Relaxed surfaces of BeZnTe2 (Cmmm)

Miller indices refer to the conventional cell with roughly a = 9.9 Å, b = 10.4 Å, c = 4.2 Å. A slab's termination, or an adsorbate's site, needn't be the most stable one. Unless it was free, the lattice is the bulk crystal's, which may come from another functional.

A (110) slab (4 Be, 8 Te and 4 Zn atoms), relaxed in r2SCAN:
16
Lattice="4.1695 0 0 0 7.1795 0 0 0 26.1279" pbc="T T F"
Te 2.085 1.855 7.13
Zn 2.085 4.274 7.836
Be 0 1.149 8.241
Te 0 5.742 8.22
Te 0 1.35 10.716
Be 0 6.064 10.696
Te 2.085 5.147 11.656
Zn 2.085 2.468 11.798
Zn 2.085 5.038 14.33
Te 2.085 2.359 14.472
Be 0 1.442 15.432
Te 0 6.156 15.412
Te 0 1.764 17.908
Be 0 6.357 17.887
Zn 2.085 3.232 18.292
Te 2.085 5.651 18.998

A (110) slab (4 Be, 8 Te and 4 Zn atoms), relaxed in r2SCAN:
16
Lattice="4.1695 0 0 0 7.1795 0 0 0 26.2064" pbc="T T F"
Te 0 1.13 7.038
Be 0 6.091 7.757
Te 2.085 4.874 8.06
Zn 2.085 2.026 8.288
Zn 2.085 4.709 10.753
Te 2.085 2.062 10.96
Te 0 5.859 11.821
Be 0 1.16 11.911
Be 0 6.019 14.296
Te 0 1.321 14.385
Te 2.085 5.117 15.246
Zn 2.085 2.471 15.453
Zn 2.085 5.154 17.918
Te 2.085 2.306 18.146
Be 0 1.088 18.449
Te 0 6.05 19.168

A (331) slab (10 Be, 20 Te and 10 Zn atoms), relaxed in r2SCAN:
40
Lattice="7.1795 0 0 0.3264 14.4188 0 0 0 22.9698" pbc="T T F"
Te 2.282 0.69 7.131
Te 6.194 3.052 7.137
Te 1.715 7.634 7.177
Te 5.509 10.217 7.367
Zn 4.77 1.031 7.725
Be 6.693 8.22 7.825
Be 1.229 2.653 7.916
Zn 3.061 9.676 7.945
Zn 5.054 4.115 9.222
Te 2.346 4.3 9.253
Te 1.7 11.411 9.319
Be 6.374 11.381 9.324
Be 1.388 6.601 9.393
Te 6.077 6.557 9.449
Zn 2.822 13.787 9.432
Te 5.513 13.692 9.631
Te 2.289 7.905 11.326
Zn 4.963 7.855 11.415
Te 1.403 0.593 11.472
Be 6.101 0.585 11.5
Be 1.405 10.216 11.47
Te 6.103 10.208 11.498
Zn 2.543 2.947 11.555
Te 5.217 2.897 11.644
Te 2.319 11.528 13.339
Te 1.429 4.245 13.521
Zn 5.01 11.433 13.538
Be 6.118 4.201 13.577
Be 1.458 13.839 13.646
Te 5.16 6.501 13.717
Zn 2.451 6.687 13.747
Te 6.133 13.81 13.65
Zn 4.445 1.126 15.025
Be 0.812 2.582 15.145
Be 6.277 8.149 15.054
Zn 2.736 9.77 15.245
Te 1.996 0.585 15.603
Te 5.791 3.168 15.793
Te 1.312 7.75 15.833
Te 5.224 10.111 15.839

A (001) slab (6 Be, 12 Te and 6 Zn atoms), relaxed in r2SCAN with the first 8 atoms held:
24
Lattice="7.1795 0 0 -0.3264 7.1721 0 0 0 24.6837" pbc="T T F"
Te 2.056 2.152 11.299
Zn 4.722 2.348 11.299
Zn 2.131 4.824 11.299
Te 4.797 5.02 11.299
Be 1.146 1.199 13.384
Te 5.849 1.272 13.384
Te 1.004 5.9 13.384
Be 5.708 5.973 13.384
Te 1.988 2.081 7.045
Te 4.865 5.091 7.045
Zn 4.465 2.593 7.575
Zn 2.388 4.579 7.575
Te 5.881 1.241 9.211
Be 1.2 1.256 9.179
Te 0.972 5.931 9.211
Be 5.653 5.916 9.179
Te 2.08 2.176 15.437
Te 4.773 4.996 15.437
Zn 4.79 2.283 15.563
Zn 2.063 4.889 15.563
Be 0.859 0.899 17.046
Be 5.994 6.273 17.046
Te 5.813 1.305 17.744
Te 1.04 5.867 17.744

A (100) slab (6 Be, 12 Te and 6 Zn atoms), relaxed in r2SCAN:
24
Lattice="4.1695 0 0 0 10.3817 0 0 0 29.1399" pbc="T T F"
Te 0 1.977 7.252
Zn 2.085 3.319 8.008
Te 2.085 5.624 9.048
Be 0 0.611 9.128
Te 2.085 10.285 10.133
Be 0 5.403 10.334
Te 0 3.393 11.902
Zn 2.085 1.852 12.074
Te 0 7.087 12.211
Zn 2.085 8.622 12.325
Be 0 5.1 13.68
Te 2.085 0.164 14.139
Te 2.085 5.027 15.001
Be 0 0.091 15.46
Zn 2.085 6.951 16.814
Te 0 8.485 16.929
Zn 2.085 3.339 17.065
Te 0 1.797 17.238
Be 0 10.17 18.806
Te 2.085 5.287 19.007
Be 0 4.58 20.011
Te 2.085 9.948 20.091
Zn 2.085 1.872 21.132
Te 0 3.214 21.888
